Relaxed crystal structures

Ac2MnO4 (P42/ncm), relaxed in r2SCAN+U:
{"group": "P4_2/ncm", "origin": 2, "cell": {"a": 5.82, "c": 13.04}, "sites": [["Ac", "8i", -0.0133, -0.0133, 0.3627], ["Mn", "4d", 0, 0, 0], ["O", "4a", 0.75, 0.25, 0], ["O", "4e", 0.25, 0.25, -0.0232], ["O", "8i", 0.0518, 0.0518, 0.1806]]}

Ac2MnO4 (P42/ncm), relaxed in r2SCAN:
{"group": "P4_2/ncm", "origin": 2, "cell": {"a": 5.782, "c": 13.101}, "sites": [["Ac", "8i", -0.0123, -0.0123, 0.3627], ["Mn", "4d", 0, 0, 0], ["O", "4a", 0.75, 0.25, 0], ["O", "4e", 0.25, 0.25, -0.0214], ["O", "8i", 0.0486, 0.0486, 0.1805]]}

BaMn3O4 (Pmmm), relaxed in r2SCAN+U:
{"group": "Pmmm", "cell": {"a": 4.328, "b": 3.424, "c": 7.188}, "sites": [["Ba", "1a", 0, 0, 0], ["Mn", "2t", 0.5, 0.5, 0.2927], ["Mn", "1c", 0, 0, 0.5], ["O", "1f", 0.5, 0.5, 0], ["O", "2r", 0, 0.5, 0.3002], ["O", "1d", 0.5, 0, 0.5]]}

Ba3Mn7O10 (Pmmm), relaxed in r2SCAN+U:
{"group": "Pmmm", "cell": {"a": 4.365, "b": 3.491, "c": 18.154}, "sites": [["Ba", "1a", 0, 0, 0], ["Ba", "2t", 0.5, 0.5, 0.3036], ["Mn", "2t", 0.5, 0.5, 0.1139], ["Mn", "2q", 0, 0, 0.1906], ["Mn", "2q", 0, 0, 0.4193], ["Mn", "1h", 0.5, 0.5, 0.5], ["O", "1f", 0.5, 0.5, 0], ["O", "2r", 0, 0.5, 0.124], ["O", "2s", 0.5, 0, 0.18], ["O", "2q", 0, 0, 0.3055], ["O", "2s", 0.5, 0, 0.4213], ["O", "1g", 0, 0.5, 0.5]]}

Cd3MnO4 (I4/mmm), relaxed in r2SCAN+U:
{"group": "I4/mmm", "cell": {"a": 4.654, "c": 9.286}, "sites": [["Mn", "2a", 0, 0, 0], ["Cd", "2b", 0, 0, 0.5], ["Cd", "4d", 0, 0.5, 0.25], ["O", "4c", 0, 0.5, 0], ["O", "4e", 0, 0, 0.2365]]}

Cd3MnO4 (Pm-3m), relaxed in r2SCAN+U:
{"group": "Pm-3m", "cell": {"a": 4.655}, "sites": [["Mn", "1a", 0, 0, 0], ["Cd", "3c", 0, 0.5, 0.5], ["O", "3d", 0.5, 0, 0], ["O", "1b", 0.5, 0.5, 0.5]]}

Cd3MnO4 (Cmmm), relaxed in r2SCAN+U:
{"group": "Cmmm", "cell": {"a": 9.294, "b": 6.582, "c": 3.282}, "sites": [["Mn", "2a", 0, 0, 0], ["Cd", "2b", 0.5, 0, 0], ["Cd", "4f", 0.25, 0.25, 0.5], ["O", "4g", 0.2429, 0, 0], ["O", "4j", 0, 0.2383, 0.5]]}

Cd3MnO4 (Pmn21), relaxed in r2SCAN+U:
{"group": "Pmn2_1", "cell": {"a": 7.156, "b": 6.195, "c": 5.602}, "sites": [["Mn", "2a", 0, 0.831, 0], ["Cd", "2a", 0, 0.1629, 0.4981], ["Cd", "4b", 0.2489, 0.332, -0.001], ["O", "2a", 0, 0.8298, 0.3662], ["O", "2a", 0, 0.1479, 0.8943], ["O", "4b", 0.261, 0.3263, 0.3954]]}

Ba3Mn7O10 (Pmmn), relaxed in r2SCAN+U:
{"group": "Pmmn", "origin": 2, "cell": {"a": 4.38, "b": 3.5, "c": 36.146}, "sites": [["Ba", "2a", 0.25, 0.25, 0.119], ["Ba", "2a", 0.25, 0.25, 0.7288], ["Ba", "2a", 0.25, 0.25, 0.4238], ["Mn", "2a", 0.25, 0.25, 0.0223], ["Mn", "2a", 0.25, 0.25, 0.9388], ["Mn", "2a", 0.25, 0.25, 0.8242], ["Mn", "2a", 0.25, 0.25, 0.2141], ["Mn", "2a", 0.25, 0.25, 0.3285], ["Mn", "2a", 0.25, 0.25, 0.6334], ["Mn", "2a", 0.25, 0.25, 0.5191], ["O", "2a", 0.25, 0.25, 0.8815], ["O", "2a", 0.25, 0.25, 0.2713], ["O", "2a", 0.25, 0.25, 0.5762], ["O", "2b", 0.25, 0.75, 0.9749], ["O", "2b", 0.25, 0.75, 0.0584], ["O", "2b", 0.25, 0.75, 0.1809], ["O", "2b", 0.25, 0.75, 0.7908], ["O", "2b", 0.25, 0.75, 0.6668], ["O", "2b", 0.25, 0.75, 0.3618], ["O", "2b", 0.25, 0.75, 0.4857]]}

Ba3Mn7O10 (Cmcm), relaxed in r2SCAN+U:
{"group": "Cmcm", "cell": {"a": 3.54, "b": 72.267, "c": 4.392}, "sites": [["Ba", "4c", 0, 0.0605, 0.25], ["Ba", "4c", 0, 0.3638, 0.25], ["Ba", "4c", 0, 0.2121, 0.25], ["Mn", "4c", 0, 0.0137, 0.25], ["Mn", "4c", 0, 0.4686, 0.25], ["Mn", "4c", 0, 0.4112, 0.25], ["Mn", "4c", 0, 0.1077, 0.25], ["Mn", "4c", 0, 0.1647, 0.25], ["Mn", "4c", 0, 0.3165, 0.25], ["Mn", "4c", 0, 0.2594, 0.25], ["O", "4c", 0, 0.4398, 0.25], ["O", "4c", 0, 0.1362, 0.25], ["O", "4c", 0, 0.2879, 0.25], ["O", "4c", 0, 0.9847, 0.25], ["O", "4c", 0, 0.5298, 0.25], ["O", "4c", 0, 0.5914, 0.25], ["O", "4c", 0, 0.8948, 0.25], ["O", "4c", 0, 0.8328, 0.25], ["O", "4c", 0, 0.6811, 0.25], ["O", "4c", 0, 0.743, 0.25]]}
